Relaxed surfaces of InAgGeS4 (I-4)

Miller indices refer to the conventional cell with roughly a = 5.9 Å, c = 9.9 Å. A slab's termination, or an adsorbate's site, needn't be the most stable one. Unless it was free, the lattice is the bulk crystal's, which may come from another functional.

A (100) slab (4 Ag, 4 Ge, 4 In and 16 S atoms), relaxed in r2SCAN:
28
Lattice="5.9162 0 0 0 9.9298 0 0 0 26.0712" pbc="T T F"
S 4.482 8.655 7.017
S 1.045 6.055 7.307
Ge 5.65 7.509 8.341
Ag 3.163 9.565 8.863
In 2.431 5.701 9.224
S 1.213 8.444 9.855
S 1.621 3.519 10.113
S 4.522 6.484 10.076
S 4.361 1.387 10.196
Ag 5.915 4.9 11.477
In 0.008 9.873 11.503
Ge 2.962 2.464 11.558
S 1.59 1.296 12.867
S 4.283 3.583 12.938
S 4.591 8.548 13.134
S 1.368 6.261 13.204
Ge 5.913 7.429 14.513
In 2.95 4.908 14.569
Ag 2.96 9.864 14.594
S 4.514 6.352 15.875
S 4.353 1.519 15.995
S 1.337 8.484 15.958
S 1.745 3.479 16.216
In 0.527 0.736 16.847
Ag 5.711 4.6 17.208
Ge 3.224 2.544 17.73
S 1.913 1.091 18.765
S 4.393 3.69 19.054

A (211) slab (4 Ag, 4 Ge, 4 In and 16 S atoms), relaxed in r2SCAN with the first 11 atoms held:
28
Lattice="6.4924 0 0 -1.5945 10.4696 0 0 0 24.2618" pbc="T T F"
S 5.208 6.42 10.167
S 4.761 3.011 10.838
Ag 4.898 8.798 11.035
S 2.461 9.532 11.187
Ge 4.347 5.03 11.674
S 2.264 5.759 11.949
In 3.797 1.261 12.313
S 1.411 1.816 12.723
S -0.63 8.876 13.394
Ag 1.101 4.194 13.592
S 5.156 4.928 13.744
S 4.465 0.845 7.945
S 2.003 7.723 8.168
S 1.054 3.876 8.285
Ag 3.135 2.787 8.737
S -0.471 10.062 9.038
Ge 1.762 9.708 9.112
In 0.044 1.806 9.174
In 1.129 5.979 9.722
Ge 0.569 0.416 14.357
S 4.947 1.181 14.469
In 4.984 7.145 14.917
Ag 1.823 10.047 15.652
S 2.275 4.083 15.863
S 2.807 7.801 15.876
Ge 1.589 6.008 16.17
S 1.265 0.456 16.356
S -0.306 6.595 17

A (301) slab (6 Ag, 6 Ge, 6 In and 24 S atoms), relaxed in r2SCAN with the first 16 atoms held:
42
Lattice="5.9162 0 0 -2.9581 15.1855 0 0 0 27.1845" pbc="T T F"
S -1.342 8.071 11.438
S 1.56 10.843 11.767
In 2.958 4.294 12.114
S -1.616 12.972 12.247
Ge 0 6.728 12.597
S 4.357 0.473 13.003
Ag 2.958 9.163 13.081
S 1.616 2.625 13.373
S 4.518 5.397 13.701
In 2.958 14.033 14.048
S 1.342 7.526 14.182
Ge 2.958 1.282 14.532
S -1.56 10.213 14.937
Ag 0 3.717 15.015
S 1.616 12.365 15.307
S -1.398 15.136 15.635
S 3.922 1.403 7.174
S 1.423 4.016 7.358
Ge 2.596 2.641 8.435
In 5.254 0.849 9.091
S -1.845 11.338 9.111
Ag 0.156 4.542 9.385
S 1.502 13.682 9.505
S 1.497 1.334 9.984
S 4.099 3.267 10.106
Ge 2.833 12.347 10.648
In -0.505 10.247 10.768
S 1.384 5.932 11.044
Ag -0.136 14.725 11.167
In -0.02 8.608 16.026
S 4.296 2.092 16.115
Ge 3.008 11.083 16.577
S 1.395 4.945 16.728
Ag -0.293 13.039 16.666
S -1.207 6.822 17.338
In 3.483 4.058 17.455
S 1.548 9.695 17.573
S -1.813 11.934 18.185
Ag 2.753 7.751 18.53
Ge 0.277 5.616 18.639
S 4.898 3.973 19.373
S 1.495 6.416 20.154

A (101) slab (3 Ag, 3 Ge, 3 In and 12 S atoms), relaxed in r2SCAN with the first 7 atoms held:
21
Lattice="5.9162 0 0 -2.9581 5.7793 0 0 0 28.0364" pbc="T T F"
S 1.398 4.633 12.283
In 2.958 2.751 12.723
S 1.616 0.758 13.351
Ge 0 4.884 13.994
S -1.398 3.259 14.588
Ag 0 1.237 15.265
S 1.342 5.106 15.754
S 3.936 1.941 7.044
S 1.303 4.09 8.127
In 5.186 0.578 8.651
Ge 2.64 2.455 8.735
S 1.482 0.727 9.601
Ag -0.076 4.428 10.274
S 4.123 2.555 10.436
S 1.412 1.607 17.309
In 0.008 5.571 17.897
S -1.27 3.493 18.26
Ge 0.091 1.907 19.135
S 4.601 0.236 19.661
Ag 2.751 3.727 19.78
S 1.218 2.231 20.912

A (101) slab (3 Ag, 3 Ge, 3 In and 12 S atoms), relaxed in r2SCAN with the first 7 atoms held:
21
Lattice="5.9162 0 0 -2.9581 5.7793 0 0 0 28.0364" pbc="T T F"
S 1.398 4.633 12.283
In 2.958 2.751 12.723
S 1.616 0.758 13.351
Ge 0 4.884 13.994
S -1.398 3.259 14.588
Ag 0 1.237 15.265
S 1.342 5.106 15.754
S 3.938 1.835 7.075
S 1.323 4.025 8.094
In 5.178 0.506 8.72
Ge 2.646 2.398 8.751
S 1.478 0.707 9.668
Ag -0.03 4.423 10.237
S 4.131 2.566 10.45
S 1.412 1.612 17.308
In 0.01 5.578 17.895
S -1.27 3.503 18.27
Ge 0.092 1.915 19.135
S 4.597 0.25 19.664
Ag 2.745 3.748 19.786
S 1.222 2.238 20.912
